Relaxed structures from a DFT study of interstitial H near the interface of amorphous Al2O3 on amorphous In3GaZn2O8

They can include metastable forms and reference structures, such as a clean host or a free molecule. Learned potentials proposed many of the starting structures, and made any amorphous part.

A periodic cell (Al52Ga10HIn30O158Zn20, charge -1), relaxed in r2SCAN:
271
Lattice="11 0 0 0 11 0 0 0 26.1985" pbc="T T T"
O 0.45 10.152 0.223
In 8.28 3.544 0.343
O 7.514 9.41 0.287
In 2.538 3.718 0.576
O 5.574 7.089 0.622
Zn 6.896 0.189 0.795
Zn 3.587 0.366 0.788
Ga 5.728 5.213 1.042
O 9.29 5.209 0.956
O 5.971 3.18 1.144
In 3.501 7.436 1.101
In 9.383 9.156 1.144
O 1.359 7.776 1.204
O 3.848 5.188 1.417
In 0.15 6.056 1.46
Zn 0.038 2.502 1.597
O 9.17 2.305 1.726
O 3.3 9.691 1.734
O 3.304 2.06 1.924
Zn 1.361 9.751 1.977
O 1.053 4.008 2.31
O 5.853 0.111 2.459
O 9.431 7.506 2.451
O 0.861 0.852 2.564
O 8.856 10.576 2.588
Zn 8.475 5.733 2.661
In 5.342 2.129 2.795
O 6.552 5.599 2.75
O 3.965 7.259 3.17
Zn 4.083 5.16 3.4
Ga 10.345 0.154 3.5
Ga 2.34 1.585 3.472
Zn 8.852 2.769 3.543
O 0.575 6.545 3.649
O 0.236 9.483 3.638
In 4.304 9.481 3.562
O 7.159 1.982 3.958
O 9.434 4.545 4.016
O 4.7 3.523 4.214
Ga 10.181 7.752 4.151
O 6.166 8.922 4.207
In 7.264 10.713 4.164
O 3.524 0.384 4.277
In 0.639 4.452 4.335
Zn 2.334 7.141 4.288
In 6.403 6.876 4.549
O 10.035 1.54 4.619
O 2.656 5.308 4.838
O 1.772 2.599 4.904
O 8.524 7.149 5.053
O 2.961 8.735 5.218
Zn 1.191 9.507 5.363
In 6.304 2.887 5.642
O 8.824 10.178 5.596
O 6.832 5.002 5.69
O 10.84 8.132 5.918
Zn 4.281 0.518 6.047
O 6.313 0.496 5.982
In 8.941 5.03 6.062
In 3.147 3.906 6.199
O 0.093 4.859 6.323
O 5.17 6.961 6.28
In 9.156 1.064 6.476
Zn 1.182 1.597 6.521
O 4.505 2.388 6.628
O 8.134 2.97 6.751
In 8.855 8.429 6.868
O 1.219 10.666 6.857
Zn 0.378 6.589 7.072
In 3.889 8.278 7.131
Zn 5.856 5.504 7.329
O 10.628 1.938 7.549
O 4.275 10.324 7.62
O 2.112 2.862 7.731
O 9.36 6.451 7.671
O 1.788 7.774 7.866
O 7.155 8.761 8.036
In 6.407 10.775 8
O 4.168 4.74 8.088
Ga 0.931 9.484 8.205
O 8.338 0.561 8.37
In 3.976 2.57 8.715
O 10.173 9.179 8.788
O 5.932 1.732 8.903
In 7.768 2.783 8.851
O 6.827 4.834 8.921
In 0.379 3.034 9.099
Zn 8.635 5.609 9.261
O 4.353 8.066 9.259
O 9.443 3.857 9.683
Zn 2.295 7.511 9.809
O 1.79 9.674 9.84
In 3.924 10.136 9.876
O 3.224 1.107 10.019
In 6.554 8.211 9.976
In 9.272 0.07 10.138
In 4.844 5.199 10.069
O 6.042 10.261 10.198
Ga 10.163 8.059 10.333
O 10.829 1.371 10.405
O 1.859 3.73 10.374
O 8.505 7.216 10.411
O 0.536 6.907 10.59
Zn 1.46 0.443 10.682
O 4.638 3.247 10.726
Zn 5.958 1.613 10.913
O 7.95 1.655 10.856
O 3.21 6.308 11.051
O 6.011 6.509 11.168
O 9.854 9.528 11.504
Ga 3.003 2.725 11.57
In 9.244 2.924 11.83
In 1.442 5.303 11.819
O 3.697 9.549 12.009
Zn 7.883 6.367 12.129
O 2.081 1.276 12.341
In 4.466 7.494 12.3
O 10.862 3.985 12.371
O 7.913 4.496 12.503
O 6.229 8.611 12.63
O 5.268 1.248 12.676
O 2.887 4.063 12.843
Zn 5.48 10.37 12.794
O 9.989 1.404 13.304
Ga 9.897 8.982 13.287
O 8.672 7.584 13.462
Ga 0.807 1.435 13.618
O 0.601 8.391 13.702
In 2.427 9.494 13.654
O 0.892 5.673 13.967
O 3.365 7.547 13.995
Al 10.947 4.225 14.096
Ga 5.856 2.064 14.194
O 5.652 3.908 14.179
Al 7.505 4.22 14.205
O 7.667 2.42 14.446
Zn 3.816 4.482 14.371
In 7.097 8.511 14.556
O 1.268 10.954 14.609
O 0.909 2.894 14.727
O 6.321 10.464 14.663
O 9.391 9.936 14.809
O 9.395 4.537 14.857
Al 0.725 7.092 14.911
In 9.102 1.092 15.22
O 7.236 5.736 15.25
O 3.016 9.39 15.722
Al 8.94 5.955 15.848
O 10.169 7.256 15.805
Al 3.6 7.642 15.85
O 5.205 1.571 15.91
O 4.011 5.774 15.885
O 5.573 7.704 15.895
O 1.877 6.883 16.197
Al 6.113 0.065 16.289
O 2.979 3.527 16.286
Al 5.745 5.868 16.33
Al 9.732 8.956 16.291
Al 1.776 10.52 16.309
Al 1.192 2.65 16.491
O 8.04 8.496 16.593
O 10.353 2.087 16.678
Al 2.331 5.196 16.696
O 7.79 0.416 16.798
O 2.018 1.15 16.897
Al 4.513 2.867 16.952
O 0.614 4.317 17.035
O 0.229 9.717 16.977
O 5.727 4.175 17.131
O 8.836 5.126 17.395
O 5.456 9.847 17.387
Al 9.759 3.581 17.457
Al 6.507 8.275 17.473
O 3.802 7.758 17.845
O 8.026 2.874 17.884
O 6.581 6.437 17.882
Al 7.239 4.458 18.042
O 2.542 10.255 18.224
Al 7.891 1.216 18.382
O 2.504 5.316 18.447
Al 4.051 9.406 18.353
O 4.203 2.031 18.457
Al 2.526 1.142 18.729
Al 0.778 9.609 18.726
O 1.412 2.577 18.844
Al 2.671 6.973 18.954
Al 1.075 4.386 19.123
O 6.451 0.573 19.191
O 10.208 3.504 19.219
O 1.279 7.987 19.185
O 6.802 8.527 19.231
O 9.316 0.876 19.384
O 10.115 9.077 19.366
O 10.976 5.733 19.515
O 0.75 0.206 19.62
Al 10.868 1.855 19.585
Al 7.161 6.768 19.672
O 7.319 4.832 19.758
Al 5.059 1.526 19.985
Al 10.605 7.405 19.994
O 8.862 6.753 20.126
O 4.495 9.348 20.134
Al 9.389 4.946 20.184
Al 6.362 9.956 20.31
Al 9.459 10.37 20.328
O 3.333 0.869 20.396
O 3.4 6.81 20.543
O 1.852 4.333 20.902
O 5.875 6.393 20.876
O 5.887 2.775 21.009
H 8.53 3.42 20.953
O 7.944 10.21 21.109
O 0.412 1.948 21.328
Al 6.106 4.607 21.265
Al 4.808 7.773 21.285
O 5.506 0.307 21.397
Al 0.922 0.224 21.528
Al 3.771 10.471 21.51
Al 2.955 5.516 21.638
O 2.046 9.854 21.585
O 0.168 7.462 21.698
O 10.378 10.448 21.817
O 9.954 4.862 21.88
O 6.171 8.748 21.941
Al 1.399 3.131 22.112
O 4.358 4.574 22.186
Al 6.455 1.543 22.358
Al 1.71 8.206 22.422
Al 8.706 3.745 22.56
O 3.644 8.322 22.59
O 8.134 1.997 22.732
Al 0.231 5.832 22.686
Al 7.532 9.524 22.688
O 7.177 4.759 22.765
O 1.99 6.378 22.837
O 2.811 2.389 22.94
O 0.829 4.104 23.401
O 3.932 10.889 23.352
O 1.008 0.464 23.485
Al 4.158 3.394 23.489
O 8.977 8.864 23.521
Al 10.425 10.004 23.507
O 6.897 10.944 23.595
O 5.581 2.358 23.705
Al 2.648 0.909 23.901
O 0.749 8.839 23.91
O 5.048 6.395 24.068
Al 6.595 5.681 24.177
O 10.26 5.961 24.183
Al 4.117 7.824 24.205
Al 8.635 1.57 24.354
O 9.3 3.375 24.432
Al 5.347 10.699 24.402
Al 9.314 7.372 24.526
O 9.833 0.314 24.658
O 7.598 7.03 24.838
Al 10.944 4.17 24.902
O 5.335 9.003 24.866
O 4.013 3.394 25.276
Al 0.527 0.726 25.392
O 2.802 8.006 25.358
O 2.347 0.835 25.597
Al 5.684 2.562 25.579
O 6.594 4.555 25.555
O 7.466 1.763 25.681
Al 1.024 8.469 25.674
O 0.345 2.476 25.843
Al 6.546 8.121 25.815
O 5.178 0.725 25.858
O 10.242 7.914 25.913
O 1.062 5.028 26.029

A periodic cell (Al52Ga10HIn30O158Zn20, charge -1), relaxed in r2SCAN:
271
Lattice="11 0 0 0 11 0 0 0 26.1985" pbc="T T T"
In 8.5 3.432 0.118
O 0.766 10.219 0.062
O 7.367 9.344 0.342
In 2.598 3.553 0.542
O 5.535 6.967 0.618
Zn 3.478 0.333 0.725
Zn 6.788 0.15 0.841
O 9.373 5.168 0.902
O 5.852 3.099 1.142
Ga 5.717 5.087 1.061
In 3.451 7.332 1.07
O 1.285 7.714 1.151
In 9.174 9 1.258
O 3.814 5.096 1.433
In 0.247 5.896 1.483
Zn 0.012 2.428 1.556
O 9.126 2.298 1.718
O 3.265 9.655 1.684
Zn 1.307 9.718 1.914
O 3.277 1.976 1.963
O 1.033 3.915 2.324
O 5.795 0.056 2.509
O 9.327 7.397 2.515
O 0.812 0.793 2.556
Zn 8.476 5.572 2.583
O 8.801 10.536 2.596
In 5.297 2.084 2.822
O 6.556 5.516 2.751
O 3.909 7.217 3.131
Zn 4.037 5.11 3.394
Ga 10.308 0.091 3.502
Ga 2.289 1.503 3.483
Zn 8.806 2.724 3.525
In 4.285 9.428 3.508
O 0.558 6.474 3.635
O 0.197 9.415 3.599
O 7.123 1.931 3.967
O 9.419 4.487 4.026
Ga 10.159 7.664 4.161
O 6.15 8.852 4.168
In 7.229 10.658 4.192
O 3.469 0.302 4.293
O 4.674 3.493 4.25
In 0.613 4.371 4.349
Zn 2.31 7.091 4.286
In 6.426 6.814 4.53
O 10.002 1.494 4.603
O 2.621 5.26 4.839
O 1.756 2.535 4.914
O 8.515 7.1 5.108
O 2.957 8.677 5.205
Zn 1.188 9.455 5.318
O 8.82 10.139 5.6
In 6.302 2.838 5.657
O 6.83 4.946 5.696
O 10.85 8.078 5.903
O 6.292 0.441 5.99
Zn 4.258 0.459 6.041
In 8.933 5 6.07
In 3.167 3.846 6.164
O 0.074 4.808 6.335
O 5.179 6.921 6.261
In 9.169 1.026 6.478
Zn 1.202 1.541 6.545
O 4.503 2.323 6.637
O 8.141 2.925 6.757
O 1.225 10.61 6.821
In 8.866 8.395 6.88
Zn 0.384 6.542 7.074
In 3.894 8.235 7.111
Zn 5.859 5.475 7.324
O 10.646 1.858 7.58
O 4.271 10.279 7.621
O 2.114 2.844 7.724
O 9.379 6.423 7.689
O 1.792 7.736 7.863
O 7.156 8.736 8.03
In 6.405 10.75 8.006
O 4.179 4.707 8.083
Ga 0.942 9.448 8.186
O 8.336 0.533 8.372
In 3.98 2.558 8.714
O 10.183 9.158 8.775
O 5.938 1.714 8.904
In 7.775 2.764 8.853
O 6.837 4.819 8.924
In 0.389 3.025 9.087
O 4.359 8.03 9.248
Zn 8.642 5.594 9.272
O 9.456 3.84 9.68
Zn 2.305 7.491 9.801
O 1.792 9.664 9.823
In 3.924 10.113 9.858
O 3.236 1.089 10.011
In 6.559 8.19 9.962
In 9.292 0.071 10.132
In 4.853 5.195 10.061
O 6.04 10.236 10.198
Ga 10.174 8.052 10.328
O 10.84 1.376 10.423
O 1.865 3.725 10.372
O 8.516 7.21 10.413
O 0.548 6.904 10.597
Zn 1.473 0.439 10.669
O 4.645 3.243 10.725
Zn 5.965 1.611 10.906
O 7.96 1.652 10.857
O 3.222 6.301 11.057
O 6.02 6.504 11.171
O 9.869 9.527 11.495
Ga 3.014 2.728 11.567
In 9.258 2.931 11.822
In 1.454 5.302 11.816
O 3.712 9.55 11.996
Zn 7.895 6.38 12.134
O 2.094 1.279 12.333
In 4.478 7.497 12.297
O 10.867 4.006 12.375
O 7.929 4.507 12.502
O 6.239 8.611 12.642
O 5.28 1.254 12.67
O 2.894 4.061 12.846
Zn 5.5 10.375 12.773
O 10.002 1.421 13.3
Ga 9.918 8.996 13.281
O 8.694 7.596 13.467
Ga 0.82 1.456 13.607
In 2.443 9.517 13.639
O 0.621 8.407 13.697
O 0.92 5.684 13.984
O 3.382 7.571 13.995
Al 10.959 4.245 14.098
Ga 5.878 2.086 14.173
O 5.672 3.93 14.181
Al 7.527 4.243 14.206
O 7.686 2.443 14.445
Zn 3.836 4.508 14.359
In 7.125 8.542 14.553
O 1.279 10.973 14.593
O 0.91 2.909 14.729
O 6.356 10.498 14.65
O 9.409 9.957 14.8
O 9.407 4.566 14.854
Al 0.75 7.115 14.909
In 9.123 1.116 15.216
O 7.253 5.761 15.254
O 3.041 9.428 15.709
Al 8.96 5.986 15.843
O 10.195 7.284 15.807
Al 3.628 7.681 15.841
O 5.23 1.609 15.894
O 4.04 5.807 15.878
O 5.601 7.739 15.898
O 1.905 6.92 16.198
Al 6.139 0.107 16.27
O 2.997 3.561 16.265
Al 5.77 5.903 16.336
Al 9.758 8.987 16.286
Al 1.794 10.554 16.288
Al 1.196 2.679 16.493
O 8.064 8.53 16.592
O 10.356 2.12 16.688
Al 2.355 5.226 16.674
O 7.809 0.456 16.803
O 2.025 1.181 16.882
Al 4.537 2.91 16.927
O 0.629 4.351 17.034
O 0.251 9.762 16.964
O 5.75 4.218 17.157
O 8.859 5.161 17.393
O 5.478 9.901 17.374
Al 9.77 3.612 17.472
Al 6.524 8.327 17.463
O 3.837 7.815 17.831
O 8.038 2.914 17.905
O 6.613 6.477 17.893
Al 7.271 4.507 18.063
O 2.566 10.303 18.218
Al 4.077 9.463 18.345
Al 7.918 1.251 18.386
O 4.211 2.059 18.417
O 2.524 5.355 18.423
Al 2.53 1.177 18.717
Al 0.801 9.674 18.714
O 1.418 2.612 18.823
Al 2.678 7.021 18.899
Al 1.083 4.427 19.091
O 1.296 8.041 19.137
O 6.474 0.615 19.207
O 10.221 3.555 19.239
O 6.818 8.598 19.218
O 10.145 9.144 19.348
O 9.332 0.915 19.405
O 10.998 5.788 19.492
O 0.783 0.253 19.633
Al 10.887 1.898 19.604
Al 7.212 6.852 19.65
O 7.441 4.89 19.789
Al 5.066 1.58 19.932
Al 10.647 7.472 19.957
O 8.905 6.863 20.093
O 4.522 9.437 20.134
Al 9.414 5.046 20.177
Al 6.389 10.022 20.317
Al 9.494 10.408 20.343
O 3.384 0.929 20.383
O 3.415 6.867 20.485
O 1.867 4.365 20.848
O 5.904 6.464 20.82
O 5.886 2.893 20.887
H 8.585 3.295 21.062
O 7.978 10.208 21.128
Al 6.132 4.711 21.239
Al 4.802 7.824 21.233
O 0.441 1.98 21.334
O 5.573 0.408 21.45
Al 3.801 10.559 21.518
Al 0.947 0.263 21.59
Al 2.97 5.553 21.56
O 0.226 7.518 21.648
O 2.098 9.906 21.583
O 10.415 10.454 21.837
O 9.884 4.989 21.89
O 6.145 8.793 21.916
Al 1.437 3.177 22.079
O 4.39 4.646 22.11
Al 6.438 1.804 22.225
Al 1.765 8.233 22.386
Al 8.737 3.745 22.638
O 3.672 8.304 22.584
Al 7.562 9.409 22.648
O 7.153 4.745 22.748
Al 0.249 5.894 22.653
O 2.029 6.393 22.782
O 8.082 1.939 22.86
O 2.88 2.496 22.892
O 0.824 4.151 23.338
O 8.991 8.7 23.404
O 3.942 10.937 23.37
O 1.106 0.56 23.493
Al 4.205 3.519 23.469
Al 10.399 9.836 23.472
O 5.585 2.4 23.658
O 7.027 10.702 23.796
Al 2.727 1.07 23.922
O 0.806 8.832 23.86
O 5.073 6.304 24.094
Al 6.629 5.597 24.224
O 10.463 6.114 24.237
Al 4.089 7.708 24.184
Al 8.27 0.94 24.291
O 9.286 3.745 24.373
Al 5.337 10.609 24.409
O 9.812 0.136 24.587
Al 9.313 7.349 24.573
Al 10.964 4.244 24.852
O 7.605 6.973 24.881
O 5.275 8.913 24.851
O 4.087 3.473 25.237
Al 0.504 0.765 25.279
O 2.78 7.9 25.334
O 2.351 1.256 25.613
Al 5.707 2.567 25.568
O 6.653 4.443 25.579
Al 1.032 8.497 25.639
O 7.448 1.655 25.685
O 5.133 0.685 25.82
O 0.049 2.438 25.781
Al 6.47 8.031 25.819
O 10.164 8.161 25.871
O 1.157 4.894 26.026

A periodic cell (Al52Ga10HIn30O158Zn20, charge +1), relaxed in r2SCAN:
271
Lattice="11 0 0 0 11 0 0 0 26.1985" pbc="T T T"
O 0.319 10.057 0.214
O 7.542 9.48 0.251
In 8.221 3.531 0.426
O 5.525 7.158 0.596
In 2.549 3.753 0.657
Zn 6.946 0.246 0.825
Zn 3.589 0.345 0.78
O 9.214 5.195 1.011
Ga 5.722 5.278 1.056
In 3.458 7.46 1.11
In 9.395 9.103 1.087
O 5.973 3.202 1.163
O 1.31 7.732 1.161
O 3.847 5.224 1.425
In 0.086 6.028 1.429
Zn 0.04 2.432 1.646
O 9.173 2.244 1.72
O 3.267 9.678 1.74
O 3.287 2.042 1.913
Zn 1.333 9.71 1.965
O 1.028 3.995 2.273
O 5.85 0.117 2.434
O 9.448 7.494 2.417
O 0.859 0.793 2.562
O 8.852 10.524 2.573
Zn 8.456 5.736 2.727
In 5.326 2.123 2.806
O 6.522 5.65 2.756
O 3.939 7.27 3.168
Zn 4.125 5.198 3.426
Ga 10.322 0.097 3.514
Ga 2.336 1.54 3.471
Zn 8.869 2.737 3.547
O 0.572 6.519 3.627
O 0.242 9.444 3.637
In 4.288 9.465 3.568
O 7.159 1.975 3.944
O 9.441 4.516 4.021
Ga 10.196 7.741 4.13
O 4.708 3.535 4.214
O 6.157 8.93 4.209
In 7.268 10.705 4.152
O 3.561 0.385 4.272
In 0.647 4.445 4.329
Zn 2.316 7.131 4.298
O 10.044 1.509 4.612
In 6.416 6.897 4.58
O 2.655 5.299 4.83
O 1.769 2.584 4.878
O 8.543 7.137 5.021
O 2.957 8.727 5.224
Zn 1.186 9.492 5.374
In 6.326 2.885 5.636
O 8.851 10.166 5.574
O 6.853 5.001 5.685
O 10.852 8.106 5.912
Zn 4.319 0.504 6.046
O 6.356 0.494 5.992
In 8.959 5.012 6.069
In 3.163 3.884 6.172
O 0.104 4.842 6.326
O 5.168 6.946 6.283
In 9.156 1.046 6.477
Zn 1.186 1.584 6.507
O 4.529 2.374 6.615
O 8.149 2.962 6.754
In 8.879 8.42 6.851
O 1.226 10.656 6.859
Zn 0.395 6.572 7.074
In 3.887 8.269 7.128
Zn 5.867 5.486 7.32
O 10.635 1.917 7.544
O 4.304 10.316 7.625
O 2.127 2.847 7.71
O 9.366 6.447 7.667
O 1.788 7.768 7.877
O 7.169 8.757 8
In 6.43 10.771 8.012
O 4.181 4.72 8.072
Ga 0.935 9.479 8.211
O 8.354 0.562 8.393
In 3.995 2.557 8.693
O 10.18 9.187 8.812
O 5.949 1.718 8.921
In 7.79 2.782 8.854
O 6.841 4.831 8.92
In 0.388 3.038 9.064
O 4.367 8.044 9.243
Zn 8.647 5.614 9.262
O 9.463 3.867 9.698
Zn 2.306 7.516 9.817
O 1.807 9.676 9.838
In 6.561 8.16 9.908
In 3.938 10.135 9.863
O 3.228 1.111 10.006
In 4.837 5.207 10.042
In 9.277 0.078 10.169
O 6.062 10.199 10.24
O 10.824 1.398 10.431
O 1.826 3.737 10.371
O 8.521 7.215 10.428
Ga 10.174 8.069 10.352
O 0.554 6.93 10.63
Zn 1.455 0.443 10.657
O 4.632 3.26 10.718
Zn 5.974 1.703 10.921
O 7.967 1.691 10.889
O 3.225 6.304 11.054
O 6.033 6.491 11.159
Ga 2.986 2.714 11.527
O 9.873 9.528 11.546
In 9.309 2.952 11.821
In 1.449 5.317 11.816
O 3.737 9.508 11.983
Zn 7.896 6.412 12.157
O 2.095 1.255 12.32
In 4.504 7.469 12.297
O 10.85 4.067 12.46
O 5.3 1.191 12.642
O 7.992 4.536 12.597
Zn 5.58 10.325 12.618
O 6.279 8.555 12.688
O 2.849 4.032 12.818
O 10.033 1.442 13.334
Ga 9.946 8.967 13.321
O 8.729 7.559 13.545
Ga 0.857 1.414 13.621
In 2.481 9.472 13.637
O 0.634 8.379 13.784
O 3.424 7.55 14.004
O 5.551 3.794 14.122
Al 7.288 4.166 14.141
O 1.033 5.668 14.053
Ga 5.861 1.931 14.195
Al 0.096 4.218 14.17
Zn 3.751 4.424 14.36
O 7.651 2.447 14.51
In 7.164 8.587 14.575
O 6.396 10.542 14.631
O 1.327 10.931 14.595
O 1.026 2.849 14.759
O 9.406 9.935 14.845
Al 0.771 7.08 14.989
In 9.146 1.119 15.216
O 7.286 5.621 15.24
O 9.742 4.465 15.268
O 3.108 9.4 15.72
Al 3.667 7.654 15.836
O 5.192 1.538 15.925
O 4.062 5.769 15.851
Al 8.946 5.93 15.88
O 10.2 7.218 15.898
O 5.663 7.664 15.903
Al 6.125 0.06 16.271
O 3.055 3.522 16.307
Al 5.785 5.846 16.309
O 1.956 6.916 16.262
Al 9.781 8.942 16.32
Al 1.841 10.501 16.279
Al 1.338 2.637 16.513
O 8.078 8.503 16.641
O 10.373 2.113 16.709
Al 2.459 5.225 16.699
O 7.773 0.541 16.796
O 2.076 1.115 16.911
O 0.305 9.699 16.945
Al 4.565 2.838 16.977
O 0.787 4.355 17.04
O 5.767 4.166 17.095
Al 10.057 3.806 17.156
O 8.748 5.003 17.448
O 5.511 9.82 17.353
Al 6.53 8.254 17.49
O 6.606 6.379 17.936
O 3.918 7.754 17.871
Al 7.157 4.525 18.149
O 2.609 10.235 18.241
Al 7.809 1.058 18.449
Al 4.123 9.413 18.36
O 4.212 2.023 18.489
O 2.657 5.314 18.461
O 7.387 2.76 18.576
Al 2.514 1.113 18.749
Al 0.851 9.613 18.686
O 1.421 2.608 18.793
O 10.051 3.469 19.029
Al 2.762 6.984 18.959
Al 1.247 4.394 19.12
O 1.339 7.975 19.14
O 6.371 0.419 19.223
O 6.799 8.517 19.257
O 10.175 9.085 19.29
O 9.289 0.824 19.358
O 0.069 5.698 19.409
O 0.786 0.248 19.509
Al 10.818 1.881 19.451
H 7.224 2.857 19.542
Al 7.208 6.807 19.718
O 7.453 4.839 19.905
Al 9.445 5.002 19.91
O 8.952 6.788 19.928
Al 10.686 7.409 19.872
Al 5.041 1.503 20.012
O 4.503 9.355 20.17
Al 9.452 10.311 20.287
O 3.31 0.883 20.438
Al 6.335 9.936 20.362
O 3.407 6.799 20.588
O 1.854 4.319 20.915
O 5.902 6.425 20.897
O 5.961 2.829 20.951
O 7.946 10.193 21.099
O 0.386 1.943 21.216
Al 4.794 7.779 21.341
Al 0.92 0.231 21.432
O 5.521 0.38 21.448
Al 6.1 4.67 21.361
O 2.014 9.832 21.52
Al 3.742 10.465 21.525
O 9.821 4.629 21.601
O 0.132 7.414 21.598
Al 2.932 5.514 21.684
O 10.391 10.429 21.738
O 6.143 8.801 21.996
Al 1.321 3.1 22.086
O 4.35 4.56 22.206
Al 6.495 1.668 22.348
Al 1.657 8.174 22.389
Al 0.081 5.767 22.522
O 3.58 8.335 22.594
O 8.152 2.304 22.705
Al 7.526 9.592 22.705
O 7.158 4.871 22.843
O 1.859 6.319 22.826
O 2.715 2.427 23.009
Al 8.804 4.129 22.981
O 0.593 4.059 23.331
O 3.922 10.918 23.327
O 0.971 0.445 23.413
Al 10.433 10.035 23.44
Al 4.103 3.395 23.527
O 8.96 8.921 23.494
O 6.985 0.097 23.587
O 5.551 2.395 23.696
O 9.754 5.895 23.733
Al 2.596 0.874 23.892
O 0.709 8.817 23.859
O 4.96 6.462 24.011
Al 6.5 5.777 24.241
Al 4.096 7.926 24.221
Al 8.546 1.556 24.29
Al 9.203 7.386 24.424
Al 5.364 10.814 24.369
O 9.807 0.343 24.589
O 9.316 3.374 24.613
O 7.504 7.129 24.843
O 5.341 9.107 24.83
Al 0.048 3.849 24.979
O 3.969 3.392 25.305
Al 0.491 0.61 25.401
O 2.771 8.041 25.352
O 2.304 0.614 25.567
Al 5.654 2.595 25.606
O 6.537 4.614 25.575
Al 0.978 8.401 25.627
O 7.432 1.801 25.664
O 5.155 0.777 25.847
O 10.229 7.752 25.802
Al 6.508 8.225 25.84
O 0.43 2.338 25.878
O 0.993 4.963 25.966
